Relaxed crystal structures

BaCa(O2)2 (P4/mmm), relaxed in r2SCAN:
{"group": "P4/mmm", "cell": {"a": 3.611, "c": 6.721}, "sites": [["Ba", "1a", 0, 0, 0], ["Ca", "1d", 0.5, 0.5, 0.5], ["O", "2g", 0, 0, 0.3897], ["O", "2h", 0.5, 0.5, 0.1117]]}

HfZrO4 (Cmmm), relaxed in HSEsol:
{"group": "Cmmm", "cell": {"a": 6.802, "b": 6.816, "c": 3.218}, "sites": [["Zr", "2a", 0, 0, 0], ["Hf", "2c", 0.5, 0, 0.5], ["O", "4h", 0.195, 0, 0.5], ["O", "4i", 0, 0.3063, 0]]}

BaCa(O2)2 (P-1), relaxed in r2SCAN:
{"group": "P-1", "cell": {"a": 7.904, "b": 4.092, "c": 5.663, "alpha": 88.48, "beta": 88.03, "gamma": 80.5}, "sites": [["Ba", "1a", 0, 0, 0], ["Ba", "1d", 0.5, 0, 0], ["Ca", "2i", 0.2542, 0.4571, 0.5017], ["O", "2i", 0.0149, 0.175, 0.4956], ["O", "2i", 0.5742, 0.0921, 0.4996], ["O", "2i", 0.2183, 0.4336, 0.9025], ["O", "2i", 0.7092, 0.4336, 0.8911]]}
